Relaxed structures from a DFT study of N on O's site in amorphous Ga-Zn oxide (Ga:Zn = 5:1)

They can include metastable forms and reference structures, such as a clean host or a free molecule. Learned potentials proposed many of the starting structures, and made any amorphous part.

A periodic cell (Ga60NO101Zn12, charge -1), relaxed in HSE06:
174
Lattice="12.7669 0 0 0 12.7669 0 0 0 12.7669" pbc="T T T"
O 5.471 11.539 0.033
O 12.224 12.14 0.134
O 10.955 3.898 0.165
O 0.8 5.17 0.193
Ga 3.75 7.065 0.191
O 7.576 0.531 0.307
O 0.546 2.166 0.347
O 12.023 9.176 0.291
Ga 5.925 9.816 0.371
Ga 11.777 1.098 0.537
Ga 7.148 2.301 0.636
Ga 1.228 8.973 0.594
Ga 1.255 11.788 0.721
O 2.681 0.249 0.754
Zn 10.941 10.822 0.822
O 10.602 6.516 0.932
O 5.915 3.956 1.008
O 4.665 8.601 0.972
O 2.823 3.079 1.213
O 7.612 9.788 1.164
O 8.125 5.962 1.319
Zn 4.447 12.561 1.319
Zn 8.287 11.843 1.399
O 3.057 6.107 1.607
Ga 1.752 1.591 1.718
Ga 11.497 7.982 1.744
O 0.582 7.625 1.817
Ga 4.504 3.077 1.88
Ga 1.123 5.847 1.927
O 1.642 10.301 1.896
Ga 11.167 3.596 1.958
O 5.225 1.419 2.138
O 0.637 0.112 2.22
O 11.052 1.766 2.156
Ga 6.691 5.253 2.227
O 10.194 9.349 2.224
O 7.889 2.231 2.394
O 12.695 4.285 2.591
Ga 9.66 6.141 2.607
O 10.078 11.935 2.639
O 5.394 6.451 2.741
Ga 8.169 8.903 2.706
Ga 4.888 8.21 2.791
O 9.818 4.341 2.96
O 4.392 11.398 2.989
O 7.166 12.138 3.031
Ga 6.701 1.112 3.248
Ga 2.798 10.504 3.311
Ga 3.696 5.676 3.394
O 11.248 7.014 3.358
O 6.328 9.163 3.363
O 4.333 3.905 3.516
Ga 10.431 0.729 3.592
O 1.575 2.061 3.625
O 1.749 5.39 3.629
O 8.512 7.264 3.554
O 3.423 8.826 3.699
O 7.008 4.315 3.791
Ga 10.297 10.489 3.829
Ga 6.006 10.929 3.75
Ga 8.595 3.293 3.926
Ga 0.92 0.33 3.985
Ga 0.741 3.696 4.183
O 8.695 9.645 4.424
O 11.977 0.401 4.632
O 9.18 1.59 4.648
O 1.901 11.646 4.587
O 11.777 9.757 4.714
Ga 11.896 7.881 4.819
O 6.23 1.767 4.905
Ga 5.536 3.567 4.9
N 3.702 6.389 5.139
O 11.936 3.087 5.219
Ga 8.77 7.964 5.363
Ga 1.892 6.074 5.46
O 6.569 11.07 5.508
O 10.053 11.529 5.474
O 9.05 4.061 5.628
O 0.565 7.291 5.697
Zn 3.712 8.315 5.688
O 1.522 4.267 5.833
O 10.466 7.494 5.98
O 3.792 10.304 6.053
Ga 8.402 10.972 6.134
Ga 12.125 1.411 6.203
O 4.125 2.569 6.197
O 7.539 7.059 6.321
Ga 11.703 10.888 6.335
Ga 10.655 3.745 6.354
O 6.079 4.427 6.423
Ga 2.187 11.099 6.372
Zn 4.997 6.005 6.511
Zn 7.878 5.192 6.617
Zn 8.588 1.387 6.691
Ga 5.53 1.48 6.676
O 1.168 1.592 6.693
Ga 2.425 2.966 6.784
O 0.719 10.086 6.818
Ga 5.307 10.922 6.815
O 5.125 7.98 7.103
O 8.443 9.335 7.072
O 12.21 12.513 7.194
O 10.579 1.996 7.272
O 2.576 7.867 7.341
O 8.164 12.318 7.419
O 5.049 12.646 7.428
O 6.96 2.07 7.634
O 10.99 4.991 7.629
Ga 11.008 6.832 7.62
Ga 6.836 8.339 7.601
Ga 0.926 8.47 7.746
O 2.475 12.276 7.732
O 10.957 10.237 7.897
Ga 0.915 0.299 8.267
O 6.114 10.148 8.264
O 12.499 7.332 8.399
O 2.481 3.67 8.472
Zn 6.464 3.751 8.514
O 4.654 5.756 8.457
O 8.046 4.867 8.566
Ga 3.813 7.412 8.6
Ga 9.572 9.312 8.735
O 9.717 7.433 8.843
Ga 3.97 12.493 8.978
Ga 10.999 1.527 9.12
Ga 7.514 11.858 9.086
O 0.064 1.652 9.214
O 7.088 7.599 9.26
Ga 11.621 11.141 9.411
Zn 10.96 4.504 9.468
Ga 3.554 4.744 9.533
Ga 8.401 6.298 9.598
O 0.584 11.669 9.612
O 3.421 1.212 9.749
Zn 1.092 3.214 9.702
O 1.336 8.889 9.661
O 8.437 10.373 9.717
O 2.563 6.294 9.841
O 3.522 10.888 9.815
O 10.578 12.631 9.803
O 10.056 2.844 9.922
O 4.532 8.352 10.006
Ga 5.225 10.08 9.972
O 5.786 11.95 10.022
O 5.196 3.782 10.149
O 10.941 9.711 10.313
Ga 1.811 10.5 10.369
O 7.92 0.285 10.486
O 12.568 4.332 10.525
Ga 1.321 7.312 10.646
Ga 6.019 7.458 10.809
Ga 4.223 2.32 10.888
O 2.723 3.498 11.139
O 9.992 5.375 11.105
O 7.498 6.198 11.288
O 12.373 7.019 11.325
O 6.404 9.281 11.419
Ga 9.488 12.758 11.368
Ga 11.217 8.42 11.508
Zn 8.472 9.75 11.588
Ga 6.374 0.072 11.67
Ga 9.707 3.177 11.713
Zn 6.292 4.62 11.746
O 5.008 6.301 11.896
O 9.438 8.104 11.887
Ga 11.903 5.279 11.985
O 5.441 1.654 12.059
O 10.296 1.403 12.219
O 7.942 3.392 12.155
O 1.602 10.478 12.169
O 2.22 7.827 12.258
Ga 9.033 6.373 12.467
O 9.385 11.289 12.479
Ga 1.642 3.605 12.607
